Relaxed crystal structures

GaRhV2O8 (C2/m), relaxed in r2SCAN+U:
{"group": "C2/m", "cell": {"a": 8.27, "b": 5.565, "c": 6.107, "beta": 89.94}, "sites": [["Rh", "2a", 0, 0, 0], ["Ga", "2c", 0, 0, 0.5], ["V", "4i", 0.3558, 0, 0.249], ["O", "4i", 0.2386, 0, 0.0285], ["O", "4i", 0.2365, 0, 0.4656], ["O", "8j", 0.979, 0.2338, 0.2551]]}

ZnPtV2O8 (C2/m), relaxed in r2SCAN+U:
{"group": "C2/m", "cell": {"a": 8.347, "b": 5.591, "c": 6.287, "beta": 88.62}, "sites": [["Pt", "2a", 0, 0, 0], ["Zn", "2c", 0, 0, 0.5], ["V", "4i", 0.3547, 0, 0.2393], ["O", "4i", 0.2343, 0, 0.0273], ["O", "4i", 0.2448, 0, 0.4564], ["O", "8j", 0.9773, 0.2363, 0.2388]]}

MgPtV2O8 (C2/m), relaxed in r2SCAN+U:
{"group": "C2/m", "cell": {"a": 8.364, "b": 5.598, "c": 6.254, "beta": 88.79}, "sites": [["Pt", "2a", 0, 0, 0], ["Mg", "2c", 0, 0, 0.5], ["V", "4i", 0.3553, 0, 0.2383], ["O", "4i", 0.234, 0, 0.0256], ["O", "4i", 0.2459, 0, 0.4555], ["O", "8j", 0.9773, 0.2368, 0.2399]]}

GaIrV2O8 (C2/m), relaxed in r2SCAN+U:
{"group": "C2/m", "cell": {"a": 8.297, "b": 5.563, "c": 6.163, "beta": 89.89}, "sites": [["Ir", "2a", 0, 0, 0], ["Ga", "2c", 0, 0, 0.5], ["V", "4i", 0.3554, 0, 0.2506], ["O", "4i", 0.2371, 0, 0.0325], ["O", "4i", 0.2361, 0, 0.4651], ["O", "8j", 0.9783, 0.2319, 0.2556]]}

ZnPtV2O8 (Pnnm), relaxed in r2SCAN+U:
{"group": "Pnnm", "cell": {"a": 8.309, "b": 6.28, "c": 5.595}, "sites": [["Pt", "2a", 0, 0, 0], ["Zn", "2c", 0, 0.5, 0], ["V", "4g", 0.3545, 0.2623, 0], ["O", "4g", 0.2364, 0.0407, 0], ["O", "4g", 0.2414, 0.4721, 0], ["O", "8h", 0.9773, 0.238, 0.237]]}

AlIrV2O8 (C2/m), relaxed in r2SCAN+U:
{"group": "C2/m", "cell": {"a": 8.244, "b": 5.527, "c": 6.045, "beta": 89.9}, "sites": [["Ir", "2a", 0, 0, 0], ["Al", "2c", 0, 0, 0.5], ["V", "4i", 0.3549, 0, 0.2542], ["O", "4i", 0.2394, 0, 0.0283], ["O", "4i", 0.228, 0, 0.4651], ["O", "8j", 0.9783, 0.2302, 0.2646]]}

GaIrV2O8 (Cm), relaxed in r2SCAN+U:
{"group": "Im", "cell": {"a": 6.5, "b": 6.467, "c": 5.781, "beta": 89.05}, "sites": [["Ga", "2a", 0, 0, 0], ["V", "2a", 0.0263, 0, 0.5094], ["Ir", "2a", 0.5107, 0, 0.7326], ["V", "2a", 0.5325, 0, 0.2622], ["O", "4b", -0.0017, 0.2928, 0.9708], ["O", "4b", 0.0112, 0.3108, 0.5072], ["O", "2a", 0.2068, 0, 0.7328], ["O", "2a", 0.8135, 0, 0.7192], ["O", "2a", 0.1859, 0, 0.2572], ["O", "2a", 0.8043, 0, 0.2576]]}

GaIrV2O8 (Pnnm), relaxed in r2SCAN+U:
{"group": "Pnnm", "cell": {"a": 8.308, "b": 6.165, "c": 5.555}, "sites": [["Ir", "2a", 0, 0, 0], ["Ga", "2c", 0, 0.5, 0], ["V", "4g", 0.3552, 0.2523, 0], ["O", "4g", 0.2366, 0.0345, 0], ["O", "4g", 0.2355, 0.466, 0], ["O", "8h", 0.9782, 0.2556, 0.2321]]}
